Relaxed point defects in Sr2Ga2Ge2O (P63/mmc)

Each is one defect in a periodic cell, named by the atoms that it adds and removes. Nearby atoms may have rearranged, and its site needn't be the most stable one. Unless it was free, the lattice is the bulk crystal's, which may come from another functional.

O in place of one Sr atom (Ga28Ge28O15Sr27, charge +2), loosely relaxed in r2SCAN+rVV10:
98
Lattice="-8.4742 7.3389 0 -10.5928 -3.6694 0 -2.1186 3.6694 19.2653" pbc="T T T"
Ge -1.497 1.218 1.447
Ge -8.313 4.912 1.922
Ge -6.389 1.184 1.973
Ge -12.714 4.894 1.983
Ge -14.762 1.334 2.057
Ge -10.513 1.291 2.148
Ge -16.815 4.89 2.179
Ga -4.157 2.44 2.371
Ga -10.477 6.024 2.404
Ga -10.408 -1.203 2.807
Ga -6.281 -1.215 2.824
Ga -16.901 2.409 2.781
Ga -12.626 2.476 2.804
Ga -8.422 2.529 2.805
O -3.935 2.309 4.225
O -10.52 6.335 4.269
O -10.6 -1.249 4.811
Sr -12.695 0.023 4.822
Sr -6.083 3.53 4.779
Sr -14.814 3.693 4.846
Sr -10.516 3.874 4.811
Sr -8.423 7.281 4.817
Sr -8.427 0.049 4.852
Sr -4.117 0.021 4.863
O -16.889 2.336 4.86
O -12.636 2.54 4.854
O -8.37 2.544 4.867
O -14.75 6.174 4.905
Ga -10.515 -1.232 6.888
Ga -12.597 2.453 6.879
Ga -8.428 2.491 6.887
Ga -14.767 6.135 6.917
Ga -6.312 6.075 6.884
Ga -4.172 2.435 7.298
Ga -10.551 6.126 7.274
Ge -14.774 1.203 7.51
Ge -6.324 1.246 7.546
Ge -2.068 1.219 7.546
Ge -16.917 4.863 7.549
Ge -10.538 1.201 7.557
Ge -12.674 4.89 7.557
Ge -8.459 4.91 7.559
Sr -14.841 3.645 9.638
Sr -12.669 0 9.7
Sr -8.471 -0.043 9.676
Sr -10.588 3.614 9.703
Sr -6.379 3.664 9.722
Sr -8.44 7.335 9.746
Sr -12.732 7.297 9.751
Ge -4.26 2.42 11.727
Ge -6.363 6.092 11.742
Ge -12.75 2.414 11.755
Ge -8.514 2.393 11.783
Ge -19.109 6.098 11.781
Ge -14.847 6.05 11.762
Ge -10.637 6.056 11.773
Ga -10.677 1.191 12.424
Ga -6.392 1.16 12.388
Ga -12.767 4.809 12.424
Ga -17.003 4.867 12.399
Ga -8.516 4.865 12.392
Ga -4.28 4.852 12.385
Ga -10.668 8.501 12.4
O -6.4 1.151 14.41
Sr -6.412 3.604 14.408
O -4.27 4.84 14.449
O -17.009 4.872 14.425
O -8.486 4.872 14.439
O -10.686 8.466 14.445
Sr -12.788 -0.107 14.471
Sr -14.935 3.617 14.478
Sr -10.585 3.643 14.48
Sr -12.776 7.213 14.487
Sr -17.032 7.331 14.467
Sr -8.532 7.315 14.467
O -10.75 1.214 14.568
O -12.766 4.688 14.597
Ga -4.419 4.759 16.474
Ga -17.037 4.898 16.499
Ga -8.528 4.868 16.524
Ga -10.676 8.517 16.532
Ga -14.883 8.558 16.484
Ga -10.66 1.111 16.589
Ga -12.808 4.846 16.61
Ge -8.545 2.423 17.143
Ge -14.904 6.139 17.134
Ge -19.159 6.045 17.204
Ge -10.645 6.042 17.189
Ge -6.397 6.094 17.162
Ge -12.764 9.738 17.19
Ge -12.932 2.166 17.28
O -13.266 2.053 19.169
Sr -6.418 3.631 19.189
Sr -14.9 3.894 19.2
Sr -8.47 7.301 19.186
Sr -17.04 7.363 19.18
Sr -12.673 7.367 19.22
Sr -10.785 3.503 19.253

O in place of one Sr atom (Ga28Ge28O15Sr27, charge -2), loosely relaxed in r2SCAN+rVV10:
98
Lattice="-8.4742 7.3389 0 -10.5928 -3.6694 0 -2.1186 3.6694 19.2653" pbc="T T T"
O -8.478 4.604 0.614
Ge -8.48 -2.417 2.116
Ge -14.831 1.246 2.119
Ge -10.589 1.263 2.124
Ge -6.363 1.253 2.113
Ge -2.115 1.257 2.111
Ge -12.719 4.924 2.111
Ge -8.475 4.933 2.38
Ga -10.571 -1.201 2.728
Ga -12.693 2.487 2.732
Ga -6.347 -1.193 2.751
Ga -16.894 2.526 2.781
Ga -4.214 2.468 2.75
Ga -10.609 6.197 2.779
Ga -8.449 2.442 2.858
Sr -12.709 0.036 4.807
Sr -4.227 0.052 4.835
O -12.712 2.488 4.848
Sr -14.815 3.72 4.838
Sr -10.599 3.687 4.838
Sr -6.336 3.697 4.844
Sr -8.466 7.407 4.826
O -10.595 -1.171 4.868
Sr -8.46 -0.011 4.854
O -8.464 2.443 4.92
O -16.946 2.487 4.862
O -4.239 2.5 4.887
O -10.578 6.149 4.86
O -14.792 6.164 4.89
Ga -10.585 -1.189 6.921
Ga -12.694 2.473 6.91
Ga -8.451 2.454 6.939
Ga -4.213 2.477 6.926
Ga -14.79 6.147 6.932
Ga -10.569 6.144 6.909
Ga -6.339 6.149 6.913
Ge -10.606 1.244 7.583
Ge -6.344 1.241 7.597
Ge -2.119 1.241 7.574
Ge -14.831 1.252 7.569
Ge -16.949 4.92 7.565
Ge -12.699 4.91 7.576
Ge -8.473 4.912 7.551
Sr -8.485 0.017 9.645
Sr -14.832 3.689 9.646
Sr -6.358 3.681 9.65
Sr -12.719 0.007 9.653
Sr -10.593 3.691 9.655
Sr -12.701 7.353 9.66
Sr -8.479 7.358 9.651
Ge -12.721 2.456 11.695
Ge -8.485 2.46 11.69
Ge -4.248 2.454 11.709
Ge -19.079 6.132 11.701
Ge -14.843 6.126 11.668
Ge -10.589 6.13 11.701
Ge -6.361 6.121 11.688
Ga -16.976 4.894 12.342
Ga -12.744 4.907 12.338
Ga -14.859 1.228 12.362
Ga -10.623 1.235 12.366
Ga -6.397 1.217 12.351
Ga -8.492 4.895 12.37
Ga -10.619 8.57 12.375
O -12.743 4.9 14.349
O -10.61 1.238 14.394
O -6.399 1.194 14.366
Sr -14.844 3.664 14.436
Sr -10.613 3.685 14.444
Sr -6.354 3.65 14.449
O -16.956 4.871 14.351
O -8.465 4.873 14.398
O -4.251 4.89 14.391
Sr -16.984 7.33 14.445
O -10.608 8.562 14.399
Sr -12.725 0.005 14.465
Sr -12.728 7.346 14.45
Sr -8.496 7.336 14.45
Ga -10.637 1.228 16.539
Ga -16.991 4.915 16.484
Ga -12.748 4.87 16.487
Ga -8.497 4.89 16.522
Ga -4.254 4.89 16.533
Ga -14.844 8.569 16.51
Ga -10.619 8.589 16.551
Ge -12.724 2.443 17.148
Ge -4.251 2.472 17.125
Ge -19.073 6.143 17.126
Ge -14.839 6.12 17.134
Ge -10.606 6.091 17.084
Ge -6.36 6.14 17.122
Ge -8.47 2.455 17.151
Sr -12.642 7.418 19.211
Sr -8.55 7.405 19.221
Sr -14.802 3.654 19.251
Sr -10.618 3.652 19.254
Sr -6.306 3.689 19.255
Sr -17.006 7.361 19.254

O in place of one Sr atom (Ga28Ge28O15Sr27, charge +1, atomic moments summing to 0.6 μB), relaxed in r2SCAN+rVV10:
98
Lattice="-8.4742 7.3389 0 -10.5928 -3.6694 0 -2.1186 3.6694 19.2653" pbc="T T T"
Ge -1.555 1.241 1.501
Ge -8.326 4.892 1.935
Ge -6.382 1.176 1.982
Ge -12.705 4.899 1.989
Ge -14.768 1.324 2.058
Ge -10.515 1.287 2.15
Ge -16.829 4.89 2.18
Ga -4.131 2.438 2.358
Ga -10.452 6.078 2.379
Ga -16.906 2.424 2.743
Ga -10.407 -1.185 2.792
Ga -6.274 -1.216 2.799
Ga -12.62 2.491 2.774
Ga -8.405 2.521 2.769
O -3.926 2.308 4.229
O -10.515 6.351 4.264
Sr -6.082 3.538 4.749
O -10.593 -1.238 4.819
Sr -12.686 0.037 4.801
Sr -4.119 0.016 4.843
Sr -8.417 0.05 4.84
Sr -14.81 3.69 4.827
Sr -10.499 3.888 4.771
Sr -8.415 7.293 4.804
O -16.887 2.343 4.861
O -12.623 2.55 4.853
O -8.366 2.54 4.869
O -14.75 6.165 4.913
Ga -10.512 -1.226 6.883
Ga -12.586 2.461 6.87
Ga -8.425 2.493 6.878
Ga -14.766 6.134 6.916
Ga -6.307 6.077 6.878
Ga -4.165 2.434 7.268
Ga -10.548 6.128 7.263
Ge -14.767 1.203 7.504
Ge -6.319 1.247 7.544
Ge -2.063 1.22 7.546
Ge -10.534 1.203 7.562
Ge -16.917 4.862 7.555
Ge -12.668 4.893 7.56
Ge -8.458 4.911 7.559
Sr -14.843 3.643 9.631
Sr -12.67 -0.005 9.7
Sr -8.473 -0.043 9.672
Sr -10.586 3.612 9.703
Sr -6.378 3.662 9.714
Sr -8.441 7.336 9.746
Sr -12.73 7.3 9.751
Ge -4.264 2.415 11.73
Ge -6.363 6.09 11.735
Ge -12.752 2.413 11.754
Ge -8.515 2.392 11.777
Ge -14.848 6.048 11.759
Ge -19.11 6.095 11.774
Ge -10.638 6.054 11.774
Ga -10.68 1.187 12.432
Ga -6.397 1.156 12.395
Ga -12.77 4.808 12.431
Ga -4.285 4.846 12.391
Ga -17.006 4.864 12.399
Ga -8.517 4.862 12.393
Ga -10.669 8.499 12.412
O -6.405 1.145 14.411
Sr -6.417 3.596 14.423
O -17.009 4.866 14.419
O -8.489 4.868 14.433
O -10.687 8.463 14.448
Sr -12.793 -0.112 14.489
Sr -14.938 3.61 14.49
Sr -10.588 3.642 14.494
O -4.277 4.834 14.451
Sr -12.78 7.211 14.505
Sr -17.037 7.323 14.483
Sr -8.534 7.311 14.48
O -10.751 1.213 14.557
O -12.77 4.686 14.593
Ga -4.423 4.754 16.498
Ga -17.042 4.887 16.517
Ga -8.536 4.862 16.541
Ga -14.892 8.545 16.515
Ga -10.668 1.106 16.607
Ga -12.815 4.836 16.631
Ga -10.682 8.509 16.565
Ge -8.543 2.423 17.142
Ge -14.9 6.135 17.131
Ge -19.15 6.045 17.198
Ge -10.646 6.042 17.185
Ge -6.4 6.093 17.155
Ge -12.766 9.737 17.193
Ge -12.932 2.174 17.28
O -13.286 2.064 19.176
Sr -6.419 3.629 19.198
Sr -14.897 3.887 19.208
Sr -8.475 7.3 19.201
Sr -17.038 7.364 19.192
Sr -12.675 7.363 19.234
Sr -10.787 3.502 19.255

O in place of one Ga atom (Ga27Ge28O15Sr28, charge +1), relaxed in r2SCAN+rVV10:
98
Lattice="-8.4742 7.3389 0 -10.5928 -3.6694 0 -2.1186 3.6694 19.2653" pbc="T T T"
Ge -10.724 1.074 1.992
Ge -2.116 1.437 1.97
Ge -6.392 1.199 2.103
Ge -14.834 1.299 2.069
Ge -16.845 4.812 2.063
Ge -8.5 4.869 2.102
Ge -12.632 4.96 2.082
O -11.794 -0.557 2.382
Ga -6.349 -1.28 2.776
Ga -8.482 2.349 2.848
Ga -16.964 2.428 2.832
Ga -12.69 2.515 2.757
Ga -4.315 2.493 2.765
Ga -10.51 6.198 2.85
Sr -12.576 -0.065 4.711
Sr -8.53 -0.086 4.82
O -16.94 2.449 4.849
O -12.641 2.428 4.786
O -8.484 2.416 4.848
O -4.206 2.465 4.791
O -14.826 6.088 4.815
Sr -8.418 7.464 4.84
Sr -4.252 0.01 4.861
Sr -14.792 3.628 4.86
Sr -10.567 3.716 4.88
Sr -6.359 3.66 4.904
O -10.552 6.199 4.85
O -10.556 -1.213 5.133
Ga -12.661 2.403 6.885
Ga -8.452 2.408 6.926
Ga -4.174 2.46 6.883
Ga -14.806 6.097 6.896
Ga -10.551 6.136 6.928
Ga -6.333 6.114 6.935
Ga -10.562 -1.233 7.041
Ge -14.806 1.22 7.535
Ge -6.318 1.213 7.529
Ge -12.689 4.871 7.518
Ge -10.577 1.242 7.618
Ge -2.129 1.212 7.613
Ge -16.9 4.865 7.62
Ge -8.46 4.872 7.551
Sr -8.455 -0.007 9.642
Sr -6.337 3.66 9.642
Sr -8.462 7.335 9.646
Sr -12.699 -0.004 9.654
Sr -14.796 3.656 9.669
Sr -10.579 3.687 9.675
Sr -12.711 7.315 9.659
Ge -8.463 2.441 11.743
Ge -4.231 2.444 11.738
Ge -19.059 6.111 11.736
Ge -14.823 6.113 11.748
Ge -10.587 6.116 11.749
Ge -6.352 6.107 11.738
Ge -12.702 2.437 11.756
Ga -14.848 1.209 12.38
Ga -10.602 1.208 12.376
Ga -6.363 1.218 12.38
Ga -16.962 4.88 12.378
Ga -12.725 4.882 12.382
Ga -8.491 4.884 12.377
Ga -10.609 8.559 12.377
Sr -12.715 -0.01 14.442
Sr -10.595 3.647 14.436
Sr -14.836 3.652 14.44
Sr -6.367 3.659 14.436
Sr -16.94 7.325 14.436
Sr -12.708 7.319 14.439
Sr -8.481 7.33 14.435
O -10.588 1.194 14.465
O -6.345 1.209 14.457
O -16.954 4.875 14.453
O -12.713 4.867 14.463
O -8.488 4.879 14.459
O -4.247 4.867 14.46
O -10.599 8.55 14.461
Ga -10.602 1.207 16.506
Ga -16.967 4.885 16.507
Ga -12.719 4.874 16.51
Ga -8.49 4.887 16.501
Ga -4.263 4.88 16.511
Ga -14.831 8.556 16.498
Ga -10.607 8.555 16.514
Ge -8.458 2.444 17.146
Ge -14.82 6.113 17.135
Ge -6.366 6.12 17.148
Ge -12.712 2.43 17.15
Ge -19.063 6.105 17.168
Ge -10.59 6.111 17.166
Ge -12.704 9.781 17.172
Sr -10.559 3.626 19.183
Sr -14.844 3.691 19.194
Sr -6.37 3.696 19.2
Sr -21.145 7.334 19.223
Sr -16.865 7.338 19.171
Sr -12.71 7.339 19.207
Sr -8.473 7.34 19.241

O in place of one Ga atom (Ga27Ge28O15Sr28, charge -1), relaxed in r2SCAN+rVV10:
98
Lattice="-8.4742 7.3389 0 -10.5928 -3.6694 0 -2.1186 3.6694 19.2653" pbc="T T T"
Sr -12.744 -0.032 0.031
Sr -0.064 0.03 0.025
Sr -6.368 3.668 0.037
Sr -4.24 -0.005 0.056
Ge -8.499 -2.288 1.984
Ge -10.469 1.12 2.009
Ge -6.363 1.201 2.144
Ge -14.877 1.276 2.122
Ge -2.057 1.314 2.147
Ge -12.608 4.784 2.11
Ge -8.501 4.918 2.114
O -9.322 -0.509 2.283
Ga -6.271 -1.3 2.739
Ga -4.248 2.433 2.728
Ga -10.598 6.17 2.733
Ga -12.686 2.321 2.811
Ga -17.001 2.516 2.813
Ga -8.464 2.472 2.75
Sr -8.553 -0.066 4.651
Sr -12.603 -0.136 4.753
Sr -4.267 0.014 4.827
O -12.671 2.369 4.832
O -8.502 2.442 4.822
O -16.996 2.496 4.828
O -4.235 2.464 4.828
Sr -10.6 3.71 4.819
Sr -6.367 3.674 4.833
O -14.849 6.067 4.805
O -10.604 6.17 4.822
Sr -8.521 7.488 4.758
Sr -14.804 3.615 4.859
O -10.546 -1.202 5.148
Ga -12.683 2.397 6.894
Ga -8.477 2.403 6.866
Ga -4.216 2.458 6.884
Ga -14.84 6.103 6.872
Ga -10.577 6.129 6.884
Ga -6.387 6.132 6.898
Ga -10.55 -1.217 7.041
Ge -14.858 1.226 7.53
Ge -6.363 1.208 7.518
Ge -12.723 4.868 7.507
Ge -8.497 4.866 7.531
Ge -10.596 1.248 7.633
Ge -2.153 1.205 7.603
Ge -16.919 4.86 7.633
Sr -12.731 -0.01 9.607
Sr -8.487 -0.01 9.611
Sr -14.823 3.645 9.643
Sr -10.609 3.686 9.638
Sr -6.378 3.655 9.598
Sr -12.745 7.317 9.614
Sr -8.495 7.327 9.606
Ge -12.728 2.432 11.744
Ge -8.49 2.437 11.727
Ge -4.263 2.442 11.726
Ge -19.087 6.11 11.722
Ge -14.851 6.105 11.734
Ge -10.614 6.112 11.738
Ge -6.382 6.102 11.724
Ga -10.625 1.209 12.374
Ga -6.397 1.207 12.376
Ga -16.994 4.875 12.369
Ga -12.751 4.878 12.379
Ga -8.514 4.876 12.374
Ga -4.284 4.881 12.376
Ga -10.634 8.557 12.37
Sr -12.739 -0.002 14.449
Sr -6.384 3.644 14.446
O -16.986 4.867 14.448
O -8.499 4.866 14.45
Sr -16.974 7.316 14.45
Sr -12.731 7.325 14.446
Sr -8.509 7.32 14.444
O -10.618 8.557 14.446
O -10.611 1.2 14.456
O -6.379 1.192 14.453
Sr -14.864 3.657 14.451
Sr -10.621 3.652 14.451
O -12.742 4.873 14.456
O -4.275 4.873 14.454
Ga -10.624 1.215 16.527
Ga -16.998 4.881 16.525
Ga -12.749 4.882 16.521
Ga -8.502 4.881 16.516
Ga -4.284 4.887 16.52
Ga -14.866 8.547 16.52
Ga -10.626 8.562 16.518
Ge -10.593 6.119 17.143
Ge -12.734 2.442 17.153
Ge -8.472 2.445 17.16
Ge -19.089 6.117 17.181
Ge -14.854 6.102 17.166
Ge -6.381 6.112 17.17
Ge -12.733 9.781 17.16
Sr -10.583 3.672 19.231
Sr -12.692 7.324 19.208
Sr -16.935 7.358 19.259

O in place of one Ga atom (Ga27Ge28O15Sr28, charge -3), relaxed in r2SCAN+rVV10:
98
Lattice="-8.4742 7.3389 0 -10.5928 -3.6694 0 -2.1186 3.6694 19.2653" pbc="T T T"
Sr -8.588 -0.081 0.147
Sr -4.269 -0.022 0.085
Sr -14.804 3.619 0.1
Sr -6.372 3.645 0.052
Sr -12.591 -0.062 0.163
Sr -10.575 -3.501 0.261
O -10.572 -0.125 1.37
Ge -10.63 1.621 1.973
Ge -14.841 1.105 2.148
Ge -6.412 1.182 2.132
Ge -8.438 4.896 2.144
Ge -2.167 1.161 2.22
Ge -16.872 4.849 2.22
Ge -12.655 4.819 2.169
Ga -6.298 -1.313 2.73
Ga -4.265 2.33 2.732
Ga -16.839 2.446 2.723
Ga -8.461 2.473 2.744
Ga -10.582 6.077 2.738
Ga -12.779 2.415 2.777
Sr -8.564 -0.088 4.641
Sr -8.451 7.521 4.639
Sr -12.622 -0.102 4.665
Sr -4.209 -0.029 4.82
Sr -10.595 3.652 4.844
Sr -6.354 3.671 4.816
O -12.716 2.392 4.905
O -8.472 2.409 4.882
O -4.235 2.43 4.873
O -16.968 2.461 4.878
Sr -14.837 3.662 4.852
O -14.831 6.126 4.866
O -10.529 6.119 4.864
O -10.584 -1.16 5.145
Ga -12.7 2.402 6.912
Ga -8.451 2.392 6.892
Ga -4.201 2.444 6.887
Ga -14.822 6.121 6.889
Ga -10.524 6.119 6.879
Ga -6.381 6.12 6.888
Ga -10.569 -1.208 7.033
Ge -12.7 4.882 7.538
Ge -14.856 1.21 7.565
Ge -6.344 1.21 7.577
Ge -2.139 1.196 7.617
Ge -16.92 4.869 7.625
Ge -8.473 4.851 7.574
Ge -10.592 1.252 7.663
Sr -12.72 -0.014 9.593
Sr -8.48 -0.012 9.598
Sr -14.814 3.65 9.609
Sr -6.367 3.65 9.606
Sr -10.599 3.686 9.631
Sr -12.731 7.312 9.613
Sr -8.483 7.325 9.58
Ge -12.717 2.436 11.732
Ge -8.476 2.432 11.724
Ge -4.247 2.439 11.733
Ge -19.079 6.1 11.706
Ge -14.845 6.101 11.733
Ge -10.599 6.114 11.738
Ge -6.376 6.106 11.718
Ga -14.868 1.219 12.377
Ga -10.613 1.198 12.37
Ga -6.382 1.205 12.378
Ga -16.992 4.875 12.374
Ga -12.738 4.879 12.38
Ga -8.504 4.87 12.378
Ga -10.617 8.556 12.376
O -10.591 1.18 14.418
O -16.987 4.865 14.446
O -12.725 4.877 14.442
O -8.49 4.852 14.443
O -4.273 4.892 14.423
Sr -12.734 0.005 14.455
O -6.361 1.194 14.457
Sr -10.611 3.636 14.463
Sr -6.37 3.647 14.462
Sr -14.856 3.673 14.459
Sr -16.954 7.311 14.467
Sr -12.713 7.326 14.465
Sr -8.498 7.307 14.467
O -10.598 8.558 14.453
Ga -10.612 1.202 16.539
Ga -12.731 4.875 16.535
Ga -8.495 4.864 16.542
Ga -4.268 4.915 16.522
Ga -14.856 8.554 16.54
Ga -10.606 8.574 16.537
Ga -16.99 4.884 16.562
Ge -12.71 2.422 17.108
Ge -4.226 2.51 17.143
Ge -8.485 2.427 17.189
Ge -19.086 6.124 17.212
Ge -14.837 6.091 17.175
Ge -10.587 6.097 17.166
Ge -6.362 6.115 17.188
Sr -12.687 7.511 19.124

O in place of one Ga atom (Ga27Ge28O15Sr28, charge -2, atomic moments summing to 0.5 μB), relaxed in r2SCAN+rVV10:
98
Lattice="-8.4742 7.3389 0 -10.5928 -3.6694 0 -2.1186 3.6694 19.2653" pbc="T T T"
Sr -6.369 3.662 0.037
Sr -8.574 -0.041 0.085
Sr -4.27 -0.006 0.075
Sr -10.606 -3.549 0.172
Sr -12.527 -0.061 0.214
O -10.461 -0.168 1.466
Ge -10.597 1.608 1.981
Ge -14.859 1.156 2.139
Ge -6.426 1.208 2.142
Ge -16.793 4.784 2.088
Ge -12.687 4.799 2.143
Ge -8.484 4.907 2.139
Ge -2.151 1.176 2.225
Ga -10.631 6.091 2.748
Ga -6.301 -1.269 2.755
Ga -16.915 2.406 2.797
Ga -12.772 2.396 2.795
Ga -4.272 2.362 2.752
Ga -8.461 2.502 2.787
Sr -12.599 -0.116 4.686
Sr -8.557 -0.043 4.671
Sr -8.497 7.486 4.687
Sr -4.231 -0.014 4.844
O -14.854 6.117 4.844
O -12.716 2.379 4.894
O -8.477 2.433 4.897
O -4.231 2.444 4.855
O -16.986 2.469 4.872
Sr -14.83 3.649 4.86
Sr -10.608 3.656 4.856
Sr -6.354 3.666 4.867
O -10.572 6.116 4.857
O -10.544 -1.189 5.12
Ga -12.704 2.394 6.915
Ga -8.461 2.405 6.919
Ga -4.197 2.45 6.89
Ga -14.834 6.116 6.891
Ga -10.552 6.114 6.887
Ga -6.385 6.126 6.908
Ga -10.555 -1.219 7.021
Ge -12.716 4.874 7.532
Ge -14.863 1.211 7.566
Ge -6.345 1.21 7.562
Ge -2.135 1.197 7.6
Ge -16.921 4.866 7.63
Ge -8.484 4.865 7.574
Ge -10.597 1.239 7.651
Sr -12.724 -0.014 9.605
Sr -8.482 -0.013 9.613
Sr -14.815 3.644 9.634
Sr -10.606 3.681 9.638
Sr -6.369 3.655 9.617
Sr -12.725 7.314 9.621
Sr -8.488 7.329 9.602
Ge -12.717 2.434 11.738
Ge -8.477 2.433 11.731
Ge -4.247 2.439 11.733
Ge -19.079 6.104 11.714
Ge -14.842 6.103 11.738
Ge -10.599 6.112 11.739
Ge -6.376 6.105 11.72
Ga -14.868 1.218 12.375
Ga -10.613 1.202 12.373
Ga -6.381 1.204 12.38
Ga -16.99 4.874 12.37
Ga -12.736 4.877 12.377
Ga -8.502 4.872 12.377
Ga -10.619 8.555 12.374
Sr -12.733 0.004 14.45
O -10.591 1.185 14.428
Sr -14.852 3.67 14.449
O -16.984 4.864 14.445
O -12.72 4.873 14.441
O -4.271 4.89 14.424
O -6.361 1.192 14.463
Sr -10.603 3.641 14.458
Sr -6.367 3.645 14.454
O -8.482 4.857 14.45
Sr -16.954 7.31 14.46
Sr -12.713 7.323 14.456
Sr -8.498 7.311 14.456
O -10.601 8.558 14.452
Ga -10.611 1.206 16.53
Ga -16.985 4.877 16.542
Ga -12.724 4.872 16.522
Ga -8.48 4.875 16.534
Ga -4.27 4.915 16.513
Ga -14.853 8.552 16.532
Ga -10.608 8.572 16.528
Ge -12.712 2.425 17.111
Ge -4.23 2.505 17.14
Ge -8.478 2.435 17.186
Ge -19.086 6.121 17.199
Ge -14.826 6.076 17.16
Ge -10.58 6.104 17.159
Ge -6.347 6.123 17.201
Sr -12.695 7.49 19.11
Sr -16.881 7.27 19.253

Ge in place of one Sr atom (Ga28Ge29O14Sr27, charge +1, atomic moments summing to 0.6 μB), loosely relaxed in r2SCAN+rVV10:
98
Lattice="-8.4742 7.3389 0 -10.5928 -3.6694 0 -2.1186 3.6694 19.2653" pbc="T T T"
Sr -4.228 0.019 -0.001
Sr -6.379 3.726 0
Ge -8.592 -2.492 1.997
Ge -1.972 1.171 2.011
Ge -14.815 1.231 2.07
Ge -10.572 1.234 2.085
Ge -6.364 1.214 2.06
Ge -12.718 4.889 2.066
Ge -8.474 4.902 2.056
Ga -6.386 -1.257 2.686
Ga -16.968 2.425 2.733
Ga -12.681 2.443 2.748
Ga -4.208 2.425 2.669
Ga -10.56 6.082 2.727
Ga -10.559 -1.195 2.768
Ga -8.448 2.474 2.75
O -4.163 2.393 4.707
O -10.579 -1.21 4.817
Sr -12.695 0.014 4.811
Sr -8.467 0.031 4.819
Sr -4.275 -0.046 4.778
O -16.942 2.451 4.787
O -12.676 2.463 4.81
O -8.44 2.473 4.828
Sr -14.815 3.644 4.802
Sr -10.562 3.683 4.821
Sr -6.299 3.653 4.793
O -14.881 6.082 4.767
O -10.596 6.146 4.79
Sr -8.467 7.34 4.806
Ga -10.567 -1.227 6.883
Ga -12.68 2.442 6.883
Ga -4.193 2.412 6.852
Ga -8.439 2.456 6.885
Ga -14.829 6.095 6.863
Ga -10.58 6.121 6.869
Ga -6.339 6.104 6.869
Ge -14.825 1.194 7.485
Ge -10.576 1.217 7.528
Ge -6.339 1.207 7.495
Ge -2.109 1.21 7.523
Ge -16.951 4.873 7.53
Ge -12.716 4.888 7.508
Ge -8.477 4.896 7.525
Sr -12.709 -0.001 9.623
Sr -8.461 -0.007 9.636
Sr -14.826 3.655 9.624
Sr -10.587 3.661 9.631
Sr -6.351 3.664 9.619
Sr -12.714 7.334 9.635
Sr -8.473 7.331 9.646
Ge -12.708 2.436 11.74
Ge -8.461 2.445 11.748
Ge -4.234 2.456 11.723
Ge -19.074 6.116 11.732
Ge -6.354 6.124 11.73
Ge -14.816 6.111 11.767
Ge -10.61 6.106 11.764
Ga -14.851 1.224 12.38
Ga -10.602 1.214 12.381
Ga -6.347 1.224 12.387
Ga -16.972 4.899 12.375
Ga -12.734 4.854 12.408
Ga -8.49 4.896 12.378
Ga -10.624 8.562 12.386
Sr -6.371 3.663 14.436
O -16.975 4.897 14.447
Sr -8.493 7.346 14.449
Sr -12.717 0 14.451
O -10.592 1.207 14.457
O -6.306 1.222 14.476
Sr -14.873 3.667 14.464
Sr -10.578 3.655 14.458
O -12.723 4.801 14.537
O -8.475 4.892 14.453
O -4.252 4.881 14.453
Sr -16.919 7.349 14.453
Sr -12.706 7.278 14.467
O -10.626 8.558 14.462
Ga -10.588 1.182 16.518
Ga -16.986 4.922 16.514
Ga -8.478 4.906 16.518
Ga -4.285 4.889 16.502
Ga -10.596 8.594 16.523
Ga -12.73 4.888 16.586
Ga -14.806 8.586 16.553
Ge -12.729 2.319 17.227
Ge -8.475 2.445 17.173
Ge -19.095 6.131 17.218
Ge -14.842 6.119 17.195
Ge -10.592 6.123 17.172
Ge -6.362 6.128 17.191
Ge -4.157 2.52 17.261
Ge -12.933 0.464 19.262
Sr -14.845 3.699 19.258
Sr -10.601 3.666 19.25
Sr -16.995 7.315 19.262
Sr -12.689 7.383 19.259
